Relaxed crystal structures

Pb2MgReO6 (Fm-3m), relaxed in r2SCAN:
{"group": "Fm-3m", "cell": {"a": 7.947}, "sites": [["Pb", "8c", 0.25, 0.25, 0.25], ["Mg", "4a", 0, 0, 0], ["Re", "4b", 0.5, 0.5, 0.5], ["O", "24e", 0.2596, 0, 0]]}

Pb2MnReO6 (C2/m), relaxed in r2SCAN:
{"group": "C2/m", "cell": {"a": 17.756, "b": 8.209, "c": 5.62, "beta": 108.41}, "sites": [["Pb", "4g", 0, 0.2495, 0], ["Pb", "8j", 0.167, 0.2499, 0.6788], ["Mn", "2c", 0, 0, 0.5], ["Mn", "4i", 0.3334, 0, 0.8269], ["Re", "2d", 0, 0.5, 0.5], ["Re", "4i", 0.1666, 0, 0.1662], ["O", "4h", 0, 0.265, 0.5], ["O", "4i", 0.0715, 0, 0.8828], ["O", "4i", 0.1047, 0, 0.3857], ["O", "4i", 0.2289, 0, 0.9406], ["O", "4i", 0.2615, 0, 0.4444], ["O", "4i", 0.4048, 0, 0.2193], ["O", "4i", 0.4383, 0, 0.724], ["O", "8j", 0.167, 0.2358, 0.1538]]}

Pb2Cu(BO3)2 (P21/c), relaxed in r2SCAN:
{"group": "P2_1/c", "cell": {"a": 5.661, "b": 8.793, "c": 6.187, "beta": 115.07}, "sites": [["Pb", "4e", 0.3077, 0.1081, 0.6636], ["Cu", "2a", 0, 0, 0], ["B", "4e", 0.2343, 0.7485, 0.8426], ["O", "4e", 0.0089, 0.6814, 0.3207], ["O", "4e", 0.2359, 0.5944, 0.7919], ["O", "4e", 0.4703, 0.6777, 0.4139]]}

Pb3CuGe5O14 (C2/c), relaxed in r2SCAN:
{"group": "C2/c", "cell": {"a": 18.002, "b": 8.168, "c": 10.423, "beta": 124.29}, "sites": [["Pb", "4e", 0, 0.3512, 0.25], ["Pb", "8f", 0.1861, 0.0316, 0.4381], ["Cu", "4a", 0, 0, 0], ["Ge", "4e", 0, 0.7856, 0.25], ["Ge", "8f", 0.1237, 0.2948, 0.6537], ["Ge", "8f", 0.1623, 0.3182, 0.1326], ["O", "8f", 0.0548, 0.3806, 0.7056], ["O", "8f", 0.0637, 0.0654, 0.7133], ["O", "8f", 0.0767, 0.1707, 0.4872], ["O", "8f", 0.0977, 0.1966, 0.9677], ["O", "8f", 0.1505, 0.2725, 0.2814], ["O", "8f", 0.153, 0.4706, 0.5861], ["O", "8f", 0.2267, 0.2228, 0.8178]]}

Sr2Pb2GdCu3O8 (P4/mmm), relaxed in r2SCAN:
{"group": "P4/mmm", "cell": {"a": 3.816, "c": 15.814}, "sites": [["Sr", "2g", 0, 0, 0.2211], ["Pb", "2h", 0.5, 0.5, 0.3873], ["Gd", "1a", 0, 0, 0], ["Cu", "1b", 0, 0, 0.5], ["Cu", "2h", 0.5, 0.5, 0.1053], ["O", "2g", 0, 0, 0.3836], ["O", "2h", 0.5, 0.5, 0.2511], ["O", "4i", 0, 0.5, 0.0944]]}

PbMnO3 (C2/c), relaxed in r2SCAN:
{"group": "C2/c", "cell": {"a": 5.478, "b": 9.505, "c": 13.506, "beta": 91.39}, "sites": [["Pb", "4e", 0, 0.0044, 0.25], ["Pb", "8f", -0.0003, 0.3315, 0.586], ["Mn", "4a", 0, 0, 0], ["Mn", "8f", 0.011, 0.3361, 0.1566], ["O", "4e", 0, 0.484, 0.25], ["O", "8f", 0.0326, 0.1684, 0.0776], ["O", "8f", 0.2148, 0.0815, 0.9078], ["O", "8f", 0.2209, 0.4214, 0.432], ["O", "8f", 0.2219, 0.2625, 0.2579]]}

Pb2CdRuO6 (C2/m), relaxed in r2SCAN:
{"group": "C2/m", "cell": {"a": 9.821, "b": 5.695, "c": 5.841, "beta": 124.34}, "sites": [["Pb", "4i", 0.2483, 0, 0.7232], ["Cd", "2a", 0, 0, 0], ["Ru", "2d", 0, 0.5, 0.5], ["O", "4i", 0.2785, 0, 0.1777], ["O", "8j", 0.0647, 0.2622, 0.3402]]}

PbNiO3 (R3c), relaxed in r2SCAN:
{"group": "R3c", "cell": {"a": 5.375, "c": 14.014}, "sites": [["Pb", "6a", 0, 0, 0], ["Ni", "6a", 0, 0, 0.2144], ["O", "18b", 0.0554, 0.3531, 0.285]]}

LiPb2NiO6 (P1), relaxed in r2SCAN:
{"group": "P1", "cell": {"a": 5.285, "b": 5.294, "c": 5.573, "alpha": 63.49, "beta": 61.77, "gamma": 61.25}, "sites": [["Li", "1a", 0, 0, 0], ["Pb", "1a", 0.2624, 0.2692, 0.192], ["Pb", "1a", 0.7744, 0.7812, 0.6684], ["Ni", "1a", 0.4711, 0.4768, 0.5677], ["O", "1a", 0.1168, 0.3729, 0.8188], ["O", "1a", 0.2008, 0.849, 0.341], ["O", "1a", 0.3655, 0.6808, 0.8257], ["O", "1a", 0.5835, 0.2246, 0.3543], ["O", "1a", 0.6846, 0.1045, 0.8471], ["O", "1a", 0.8241, 0.5876, 0.356]]}
